Relaxed surfaces of TiWCu (P4/nmm)

Miller indices refer to the conventional cell with roughly a = 3.1 Å, c = 8.8 Å. A slab's termination, or an adsorbate's site, needn't be the most stable one. Unless it was free, the lattice is the bulk crystal's, which may come from another functional.

A (001) slab (4 Cu, 4 Ti and 4 W atoms), relaxed in PBEsol with the first 6 atoms held:
12
Lattice="3.1279 0 0 0 3.1279 0 0 0 30.8961" pbc="T T F"
W 0.782 0.782 11.624
W 2.346 2.346 13.155
Ti 0.782 0.782 14.75
Cu 2.346 2.346 16.146
Cu 0.782 0.782 17.409
Ti 2.346 2.346 18.805
Cu 2.346 2.346 7.516
Cu 0.782 0.782 8.611
Ti 2.346 2.346 10.04
W 0.782 0.782 20.419
W 2.346 2.346 21.964
Ti 0.782 0.782 23.486

A (110) slab (10 Cu, 10 Ti and 10 W atoms), relaxed in PBEsol:
30
Lattice="4.4236 0 0 0 8.776 0 0 0 23.5871" pbc="T T F"
Cu 0 0.659 7.44
Ti 2.212 2.076 7.365
W 0 3.698 7.446
W 2.212 5.078 7.446
Ti 0 6.7 7.365
Cu 2.212 8.117 7.44
Cu 2.212 0.656 9.578
Ti 0 2.026 9.573
W 2.212 3.612 9.589
W 0 5.164 9.589
Ti 2.212 6.75 9.573
Cu 0 8.12 9.578
Cu 0 0.63 11.794
Ti 2.212 2.012 11.794
W 0 3.612 11.794
W 2.212 5.164 11.794
Ti 0 6.764 11.794
Cu 2.212 8.146 11.794
Cu 2.212 0.656 14.009
Ti 0 2.026 14.015
W 2.212 3.612 13.999
W 0 5.164 13.999
Ti 2.212 6.75 14.015
Cu 0 8.12 14.009
Cu 0 0.659 16.147
W 0 3.698 16.141
W 2.212 5.078 16.141
Cu 2.212 8.117 16.147
Ti 2.212 2.076 16.222
Ti 0 6.7 16.222

A (103) slab (10 Cu, 10 Ti and 10 W atoms), relaxed in PBEsol:
30
Lattice="3.1279 0 0 0 12.8481 0 0 0 23.5297" pbc="T T F"
Ti 0.782 0.91 7.428
Cu 2.346 11.494 7.474
W 2.346 3.117 7.558
W 0.782 5.198 7.594
Ti 2.346 7.345 7.576
Cu 0.782 9.532 7.604
Cu 2.346 9.246 9.509
Ti 0.782 11.396 9.48
W 2.346 0.799 9.619
W 0.782 2.976 9.714
Cu 0.782 7.266 9.665
Ti 2.346 5.181 9.797
Ti 0.782 9.096 11.587
Cu 2.346 6.999 11.662
W 2.346 11.323 11.712
W 0.782 0.666 11.817
Ti 2.346 2.893 11.943
Cu 0.782 4.99 11.868
Ti 0.782 6.807 13.733
W 2.346 9.013 13.815
Cu 2.346 4.723 13.864
W 0.782 11.19 13.911
Ti 2.346 0.593 14.05
Cu 0.782 2.743 14.021
Cu 2.346 2.457 15.925
W 2.346 6.791 15.936
Ti 0.782 4.644 15.954
W 0.782 8.872 15.972
Cu 0.782 0.494 16.055
Ti 2.346 11.079 16.102
